Relaxed structures from a DFT study of B on Ge's site at the intrinsic stacking fault on (111) in Ge (Fd-3m)

They can include metastable forms, forms that only their symmetry keeps from distorting, and reference structures, such as a clean host or a free molecule. Many lattices were held, and may come from another functional. Learned potentials proposed many of the starting structures, and made any amorphous part.

A periodic cell with the fault and a point defect at one site (1 B and 191 Ge atoms), relaxed in r2SCAN:
192
Lattice="12.0491 -6.9566 0 0 13.9131 0 0 0 26.2725" pbc="T T T"
Ge 0 0 2.132
Ge 6.03 -3.482 2.434
Ge 10.054 -3.483 2.425
Ge 4.006 -0.01 2.425
Ge 8.033 -0.001 2.432
Ge 1.995 3.474 2.425
Ge 6.019 3.474 2.434
Ge 10.037 3.491 2.425
Ge 8.042 6.947 2.425
Ge 0 6.963 2.434
Ge 4.017 6.956 2.432
Ge 2.011 10.448 2.425
Ge 8.042 -4.644 3.244
Ge 6.021 -1.159 3.246
Ge 10.042 -1.163 3.247
Ge 1.954 -1.128 3.19
Ge 0 2.257 3.19
Ge 4.007 2.313 3.244
Ge 8.035 2.32 3.247
Ge 2.007 5.794 3.247
Ge 6.028 5.797 3.247
Ge 10.095 5.828 3.19
Ge 0 9.286 3.244
Ge 4.013 9.278 3.246
Ge 12.048 -4.661 5.662
Ge 8.034 -4.639 5.703
Ge 6.021 -1.159 5.704
Ge 10.04 -1.162 5.704
Ge 1.986 -1.147 5.662
Ge 4.013 2.318 5.703
Ge 8.033 2.32 5.704
Ge 12.048 2.322 5.703
Ge 2.007 5.795 5.704
Ge 6.025 5.798 5.704
Ge 10.06 5.809 5.662
Ge 4.013 9.277 5.704
Ge 10.044 -5.799 6.521
Ge 3.997 -2.309 6.504
Ge 8.03 -2.32 6.527
Ge 2.002 1.157 6.521
Ge 6.023 1.161 6.527
Ge 10.042 1.159 6.527
Ge -0.001 4.618 6.504
Ge 4.017 4.637 6.527
Ge 8.049 4.647 6.504
Ge 12.047 4.643 6.521
Ge 2.005 8.116 6.527
Ge 6.023 8.118 6.527
Ge 10.041 -5.797 8.98
Ge 4.006 -2.313 8.968
Ge 8.03 -2.318 8.984
Ge 12.047 -2.328 8.968
Ge 2.004 1.159 8.98
Ge 6.023 1.161 8.984
Ge 10.04 1.16 8.984
Ge 4.015 4.639 8.984
Ge 8.039 4.644 8.968
Ge 12.047 4.641 8.98
Ge 2.006 8.117 8.984
Ge 6.023 8.118 8.984
Ge 12.047 -6.956 9.814
Ge 6.016 -3.473 9.805
Ge 10.04 -3.479 9.811
Ge 4.013 0.001 9.811
Ge 8.031 0.001 9.813
Ge 12.047 -0.007 9.805
Ge 2.006 3.478 9.811
Ge 6.03 3.483 9.805
Ge 10.04 3.48 9.811
Ge 4.015 6.958 9.813
Ge 8.033 6.958 9.811
Ge 2.005 10.437 9.811
Ge 12.048 -6.955 12.289
Ge 6.02 -3.475 12.283
Ge 10.041 -3.477 12.288
Ge 4.015 0.001 12.288
Ge 8.031 0.002 12.288
Ge 12.048 -0.002 12.283
Ge 2.006 3.48 12.288
Ge 6.026 3.482 12.283
Ge 10.039 3.481 12.288
Ge 4.015 6.958 12.289
Ge 8.032 6.957 12.288
Ge 2.008 10.437 12.288
Ge 10.039 -5.795 13.123
Ge 4.015 -2.317 13.127
Ge 8.03 -2.318 13.12
Ge 12.048 -2.317 13.127
Ge 2.007 1.161 13.123
Ge 6.023 1.163 13.12
Ge 10.041 1.161 13.12
Ge 4.016 4.638 13.12
Ge 8.031 4.639 13.127
Ge 12.048 4.639 13.123
Ge 2.005 8.117 13.12
Ge 6.024 8.119 13.121
Ge 10.041 -5.795 15.599
Ge 4.019 -2.319 15.605
Ge 8.033 -2.318 15.597
Ge 2.008 1.161 15.598
Ge 6.024 1.162 15.597
Ge 10.041 1.162 15.597
Ge 0 4.643 15.605
Ge 4.016 4.639 15.597
Ge 8.03 4.638 15.606
Ge 2.007 8.118 15.597
Ge 6.025 8.118 15.598
Ge 0 11.596 15.598
Ge 6.029 -3.479 16.436
Ge 10.04 -3.477 16.43
Ge 0 0.002 16.427
Ge 4.017 0.003 16.43
Ge 8.033 0.002 16.426
Ge 2.009 3.48 16.43
Ge 6.019 3.477 16.436
Ge 10.041 3.479 16.43
Ge 0 6.964 16.436
Ge 4.016 6.958 16.426
Ge 8.032 6.959 16.43
Ge 2.008 10.436 16.43
Ge 6.037 -3.484 18.899
Ge 10.044 -3.478 18.889
Ge 0.001 0.001 18.884
Ge 4.016 0 18.888
Ge 8.034 0.001 18.885
Ge 2.007 3.479 18.888
Ge 6.014 3.473 18.898
Ge 10.041 3.481 18.888
Ge 0.001 6.971 18.898
Ge 4.017 6.958 18.885
Ge 8.035 6.956 18.889
Ge 2.01 10.438 18.888
Ge 8.048 -4.645 19.734
Ge 2.008 -1.158 19.711
Ge 6.027 -1.16 19.71
Ge 10.043 -1.156 19.71
Ge 0.001 2.319 19.711
Ge 4.003 2.312 19.734
Ge 8.032 2.32 19.71
Ge 2.008 5.8 19.71
Ge 6.024 5.796 19.71
Ge 10.043 5.799 19.711
Ge 0.001 9.293 19.734
Ge 4.02 9.277 19.71
Ge 8.066 -4.656 22.204
Ge 1.998 -1.152 22.169
Ge 6.026 -1.164 22.169
Ge 10.047 -1.157 22.169
Ge 0.002 2.306 22.17
Ge 3.987 2.301 22.203
Ge 8.031 2.322 22.169
Ge 2.006 5.799 22.169
Ge 6.027 5.793 22.169
Ge 10.054 5.804 22.17
Ge 0.002 9.312 22.203
Ge 4.022 9.278 22.169
Ge 4.01 -2.314 22.988
Ge 8.039 -2.323 22.988
Ge 6.02 1.158 22.987
Ge 10.044 1.166 22.988
Ge 0.002 4.629 22.989
Ge 4.013 4.633 22.988
Ge 8.042 4.642 22.988
Ge 2.008 8.122 22.988
Ge 6.033 8.115 22.988
Ge 10.077 -5.817 23.061
Ge 1.976 1.14 23.06
Ge 0.002 11.634 23.06
Ge 4.013 -2.317 25.448
Ge 8.066 -2.347 25.444
Ge 5.986 1.145 25.443
Ge 10.05 1.2 25.444
Ge 0.001 4.632 25.448
Ge 3.986 4.61 25.443
Ge 8.038 4.64 25.448
Ge 6.066 8.102 25.444
Ge 2.001 8.157 25.444
Ge 10.29 -5.94 25.537
Ge 1.764 1.017 25.537
Ge 0.001 11.879 25.537
Ge 10.075 -3.556 26.243
Ge 6.03 -3.481 26.248
Ge 3.935 0.01 26.243
Ge 8.034 -0.001 26.248
Ge 1.977 3.401 26.243
Ge 6.021 3.475 26.248
Ge 10.093 3.544 26.243
Ge 0.001 6.962 26.248
Ge 4.018 6.956 26.248
Ge 8.117 6.967 26.243
Ge 1.959 10.501 26.243
B 0.002 0 26.255
